Relaxed structures: Fm-3m Ag(111) on Pnma LaBO3(101)

14 cells of Ag(111) on 2 of LaBO3(101), with [1-21] along [010]; the film is strained by +2.2% and −0.3% in the plane and −0.5% along its normal. The learned potential PET-MAD placed the film on the substrate, for up to three pairs of terminations. DFT then relaxed up to 6 Å on each side of the interface, with the rest of the substrate held and the rest of the film rigid, and the same atoms of each slab alone.

The interface (Ag70B32La32O96), relaxed in r2SCAN+rVV10:
230
Lattice="5.1083 0 0 0 20.1528 0 0 0 43.2" pbc="T T F"
O 2.606 9.908 6.801
O 5.049 9.9 6.796
O 2.606 19.985 6.801
O 5.049 19.977 6.796
B 3.83 0.333 7.14
B 3.83 10.41 7.14
La 1.274 1.937 7.265
La 1.274 12.013 7.265
O 0.097 4.09 7.602
O 2.449 4.072 7.628
O 2.449 14.149 7.628
O 0.097 14.167 7.602
O 3.836 1.513 7.893
B 1.275 4.732 7.861
La 1.276 8.255 7.914
O 3.836 11.589 7.893
B 1.275 14.809 7.861
La 1.276 18.331 7.914
O 1.282 5.943 8.533
O 3.832 7.54 8.469
O 1.282 16.019 8.533
O 3.832 17.616 8.469
La 3.829 5.213 9.291
La 3.829 15.289 9.291
B 3.832 8.566 9.369
B 3.832 18.642 9.369
O 1.279 1.774 9.552
O 1.279 11.851 9.552
O 2.65 9.143 9.778
O 5.015 9.141 9.777
O 2.65 19.22 9.778
O 5.015 19.218 9.777
B 1.279 2.987 10.225
B 1.279 13.063 10.225
La 3.833 1.369 10.316
La 3.833 11.445 10.316
O 0.093 3.537 10.618
O 2.465 3.531 10.631
O 0.093 13.614 10.618
O 2.465 13.607 10.631
O 2.644 6.494 11.447
O 5.018 6.494 11.446
O 2.644 16.571 11.447
O 5.018 16.57 11.446
La 1.278 8.622 11.804
La 1.278 18.698 11.804
B 3.831 7.037 11.875
B 3.831 17.114 11.875
O 0.091 0.855 12.29
O 2.463 0.855 12.29
O 0.091 10.931 12.29
O 2.463 10.931 12.29
La 1.277 4.754 12.589
O 3.831 8.205 12.594
La 1.277 14.83 12.589
O 3.831 18.281 12.594
B 1.277 1.437 12.672
B 1.277 11.514 12.672
O 3.831 4.145 13.284
O 3.831 14.221 13.284
O 1.277 2.506 13.53
O 1.277 12.583 13.53
B 3.831 5.214 14.141
B 3.831 15.29 14.141
La 3.831 1.897 14.224
O 1.277 8.523 14.22
La 3.831 11.974 14.224
O 1.277 18.599 14.22
O 2.645 5.797 14.524
O 5.018 5.797 14.524
O 2.645 15.873 14.524
O 5.018 15.873 14.524
B 1.277 9.69 14.938
B 1.277 19.766 14.938
La 3.831 8.074 15.027
La 3.831 18.15 15.027
O 0.091 0.17 15.359
O 2.463 0.17 15.359
O 0.091 10.246 15.359
O 2.463 10.246 15.359
O 2.645 3.136 16.2
O 5.018 3.136 16.2
O 2.645 13.212 16.2
O 5.018 13.212 16.2
La 1.277 5.308 16.532
La 1.277 15.385 16.532
B 3.831 3.692 16.621
B 3.831 13.768 16.621
O 0.091 7.585 17.035
O 2.463 7.585 17.035
O 0.091 17.662 17.035
O 2.463 17.662 17.035
La 1.277 1.408 17.335
O 3.831 4.859 17.339
La 1.277 11.485 17.335
O 3.831 14.935 17.339
B 1.277 8.168 17.418
B 1.277 18.245 17.418
O 3.831 0.799 18.029
O 3.831 10.876 18.029
O 1.277 9.237 18.275
O 1.277 19.314 18.275
B 3.831 1.868 18.887
B 3.831 11.944 18.887
O 1.277 5.177 18.965
La 3.831 8.628 18.97
O 1.277 15.254 18.965
La 3.831 18.705 18.97
O 2.645 2.451 19.269
O 5.018 2.451 19.269
O 2.645 12.527 19.269
O 5.018 12.527 19.269
B 1.278 6.34 19.712
B 1.277 16.416 19.712
La 3.836 4.752 19.764
La 3.828 14.829 19.764
O 0.088 6.882 20.129
O 2.466 6.881 20.132
O 0.088 16.958 20.132
O 2.466 16.959 20.129
O 2.633 9.849 20.908
O 5.032 19.925 20.908
O 5.008 9.833 20.972
O 2.656 19.91 20.972
La 1.284 1.94 21.24
La 1.272 12.017 21.241
B 3.851 0.324 21.322
B 3.813 10.401 21.322
O 0.102 4.238 21.798
O 2.472 4.243 21.802
O 0.085 14.32 21.802
O 2.455 14.314 21.798
O 3.856 1.542 21.974
O 3.809 11.618 21.974
B 1.285 4.807 22.209
B 1.272 14.884 22.209
La 1.28 8.152 22.254
La 1.277 18.228 22.254
O 3.824 7.429 22.978
O 3.843 17.505 22.978
O 1.278 5.833 23.116
O 1.279 15.909 23.116
O 1.333 1.793 23.668
La 3.842 5.172 23.679
B 3.837 8.611 23.695
O 1.225 11.87 23.669
La 3.824 15.248 23.679
B 3.829 18.687 23.695
O 2.673 9.307 23.877
O 4.993 19.383 23.879
O 5.021 9.2 24.041
O 2.646 19.276 24.041
La 3.817 1.3 24.308
La 3.849 11.377 24.308
B 1.29 2.947 24.428
B 1.269 13.024 24.43
O 0.053 3.429 24.773
O 2.482 3.507 24.804
O 2.506 13.505 24.774
O 0.078 13.585 24.805
Ag 2.565 7.366 27.041
Ag 0.018 8.819 26.961
Ag 0.003 17.443 27.039
Ag 2.556 18.899 26.964
Ag 2.53 4.513 27.061
Ag 5.092 5.98 27.09
Ag 0.037 14.592 27.061
Ag 2.587 16.058 27.088
Ag 0.019 0.153 27.176
Ag 5.08 3.061 27.159
Ag 2.573 10.229 27.178
Ag 2.61 13.135 27.161
Ag 2.531 1.577 27.273
Ag 0.065 11.65 27.268
Ag 1.683 3.088 29.444
Ag 4.223 4.511 29.411
Ag 1.681 5.932 29.396
Ag 4.231 7.389 29.401
Ag 1.663 8.788 29.41
Ag 4.271 13.159 29.443
Ag 1.696 14.586 29.41
Ag 4.257 16 29.399
Ag 1.678 17.457 29.392
Ag 4.216 18.863 29.412
Ag 1.691 0.132 29.467
Ag 4.27 1.629 29.463
Ag 4.258 10.218 29.456
Ag 1.743 11.71 29.472
Ag 3.358 0.176 31.75
Ag 0.804 1.616 31.75
Ag 3.358 3.055 31.75
Ag 0.804 4.495 31.75
Ag 3.358 5.934 31.75
Ag 0.804 7.373 31.75
Ag 3.358 8.813 31.75
Ag 0.804 10.252 31.75
Ag 3.358 11.692 31.75
Ag 0.804 13.132 31.75
Ag 3.358 14.571 31.75
Ag 0.804 16.011 31.75
Ag 3.358 17.45 31.75
Ag 0.804 18.889 31.75
Ag 5.036 0.176 34.074
Ag 2.482 1.616 34.074
Ag 5.036 3.055 34.074
Ag 2.482 4.495 34.074
Ag 5.036 5.934 34.074
Ag 2.482 7.374 34.074
Ag 5.036 8.813 34.074
Ag 2.482 10.253 34.074
Ag 5.036 11.692 34.074
Ag 2.482 13.132 34.074
Ag 5.036 14.571 34.074
Ag 2.482 16.011 34.074
Ag 5.036 17.45 34.074
Ag 2.482 18.89 34.074
Ag 1.606 0.178 36.414
Ag 4.16 1.617 36.414
Ag 1.606 3.057 36.414
Ag 4.16 4.496 36.414
Ag 1.606 5.936 36.414
Ag 4.16 7.375 36.414
Ag 1.606 8.815 36.414
Ag 4.16 10.254 36.414
Ag 1.606 11.693 36.414
Ag 4.16 13.133 36.414
Ag 1.606 14.572 36.414
Ag 4.16 16.012 36.414
Ag 1.606 17.451 36.414
Ag 4.16 18.891 36.414

The strained slab of Fm-3m Ag(111) alone (Ag70), relaxed in r2SCAN+rVV10:
70
Lattice="5.1083 0 0 0 20.1528 0 0 0 22.4" pbc="T T F"
Ag 0.015 0.184 6.535
Ag 2.569 1.624 6.535
Ag 0.015 3.062 6.535
Ag 2.569 4.502 6.535
Ag 0.015 5.941 6.535
Ag 2.57 7.381 6.535
Ag 0.016 8.82 6.535
Ag 2.571 10.261 6.535
Ag 0.017 11.7 6.535
Ag 2.571 13.139 6.535
Ag 0.017 14.578 6.535
Ag 2.571 16.018 6.535
Ag 0.015 17.457 6.535
Ag 2.569 18.897 6.534
Ag 1.696 0.182 8.875
Ag 4.251 1.621 8.875
Ag 1.697 3.061 8.875
Ag 4.25 4.501 8.875
Ag 1.695 5.94 8.876
Ag 4.249 7.38 8.876
Ag 1.695 8.819 8.875
Ag 4.251 10.259 8.875
Ag 1.698 11.698 8.875
Ag 4.251 13.137 8.875
Ag 1.696 14.577 8.875
Ag 4.25 16.016 8.876
Ag 1.694 17.456 8.876
Ag 4.249 18.895 8.875
Ag 3.367 0.182 11.201
Ag 0.813 1.621 11.201
Ag 3.367 3.061 11.201
Ag 0.813 4.5 11.201
Ag 3.367 5.94 11.201
Ag 0.813 7.379 11.201
Ag 3.367 8.819 11.201
Ag 0.813 10.258 11.201
Ag 3.367 11.698 11.201
Ag 0.813 13.137 11.201
Ag 3.367 14.577 11.201
Ag 0.813 16.016 11.201
Ag 3.367 17.456 11.201
Ag 0.813 18.895 11.201
Ag 5.045 0.182 13.525
Ag 2.491 1.622 13.525
Ag 5.045 3.061 13.525
Ag 2.491 4.501 13.525
Ag 5.045 5.94 13.525
Ag 2.491 7.38 13.525
Ag 5.045 8.819 13.525
Ag 2.491 10.259 13.525
Ag 5.045 11.698 13.525
Ag 2.491 13.137 13.525
Ag 5.045 14.577 13.525
Ag 2.491 16.017 13.525
Ag 5.045 17.456 13.525
Ag 2.491 18.895 13.525
Ag 1.616 0.183 15.866
Ag 4.17 1.623 15.866
Ag 1.616 3.062 15.866
Ag 4.17 4.502 15.866
Ag 1.616 5.941 15.866
Ag 4.17 7.381 15.866
Ag 1.616 8.82 15.866
Ag 4.17 10.26 15.866
Ag 1.616 11.699 15.866
Ag 4.17 13.139 15.866
Ag 1.616 14.578 15.866
Ag 4.17 16.018 15.866
Ag 1.616 17.457 15.866
Ag 4.17 18.897 15.866
